Relaxed structures: Cmcm ScGe2(021) on Cmcm ZrGe2(021)

1 cell of ScGe2(021) on 1 of ZrGe2(021), with [100] along [100]; the film is strained by +0.9% and −1.5% in the plane and +0.4% along its normal. The learned potential PET-MAD placed the film on the substrate, for up to three pairs of terminations. DFT then relaxed up to 6 Å on each side of the interface, with the rest of the substrate held and the rest of the film rigid, and the same atoms of each slab alone.

The interface (32 Ge, 8 Sc and 8 Zr atoms), relaxed in r2SCAN+rVV10:
48
Lattice="3.81 0 0 1.905 8.4493 0 0 0 40.32" pbc="T T F"
Ge 1.906 5.065 7.114
Ge 1.909 1.159 7.431
Zr 3.81 6.876 8.258
Zr 3.808 3.267 8.437
Ge 3.813 0.446 9.013
Ge 1.904 5.3 9.587
Ge 1.903 2.878 10.403
Ge 3.81 7.987 10.863
Zr 3.809 5.197 11.612
Zr 3.808 1.482 11.85
Ge 1.905 7.152 12.538
Ge 1.905 3.714 12.929
Ge 1.905 1.312 13.835
Ge 3.81 6.323 14.227
Zr 3.806 3.539 14.937
Zr 1.909 8.288 15.194
Ge 1.906 5.492 15.923
Ge 1.901 2.061 16.296
Ge 3.813 8.129 17.222
Ge 3.808 4.667 17.617
Zr 3.804 1.88 18.292
Zr 1.911 6.638 18.558
Ge 1.903 3.833 19.308
Ge 1.902 0.413 19.692
Ge 3.812 6.474 20.595
Ge 3.807 3.024 21.002
Sc 3.81 0.163 21.657
Sc 1.909 4.962 21.954
Ge 1.91 2.086 22.645
Ge 3.816 7.12 23.042
Ge 3.814 4.743 23.958
Ge 3.815 1.311 24.351
Sc 1.91 6.865 25.026
Sc 1.916 3.232 25.331
Ge 1.915 0.332 26.02
Ge 3.819 5.324 26.408
Ge 3.819 2.968 27.344
Ge 1.915 7.96 27.732
Sc 1.914 5.122 28.389
Sc 1.914 1.469 28.719
Ge 3.82 7.083 29.383
Ge 3.818 3.712 29.833
Ge 3.82 1.383 30.779
Ge 1.919 6.186 31.197
Sc 1.916 3.316 31.885
Sc 3.82 8.156 32.105
Ge 3.824 5.374 32.694
Ge 3.818 1.521 33.228

The strained slab of Cmcm ScGe2(021) alone (16 Ge and 8 Sc atoms), relaxed in r2SCAN+rVV10:
24
Lattice="3.81 0 0 1.905 8.4493 0 0 0 25.92" pbc="T T F"
Ge 3.799 6.846 6.641
Ge 3.804 3.141 7.277
Sc 3.804 0.164 7.688
Sc 1.906 5.112 7.979
Ge 1.898 2.063 8.515
Ge 3.803 7.047 9.08
Ge 3.812 4.698 9.992
Ge 3.8 1.343 10.399
Sc 1.904 6.929 11.105
Sc 1.905 3.272 11.445
Ge 1.905 0.415 12.106
Ge 3.81 5.407 12.494
Ge 3.81 3.051 13.43
Ge 1.905 8.043 13.818
Sc 1.904 5.206 14.475
Sc 1.905 1.553 14.805
Ge 3.81 7.166 15.469
Ge 3.809 3.795 15.919
Ge 3.811 1.466 16.865
Ge 1.91 6.27 17.282
Sc 1.906 3.399 17.971
Sc 3.811 8.239 18.191
Ge 3.814 5.457 18.78
Ge 3.809 1.605 19.314
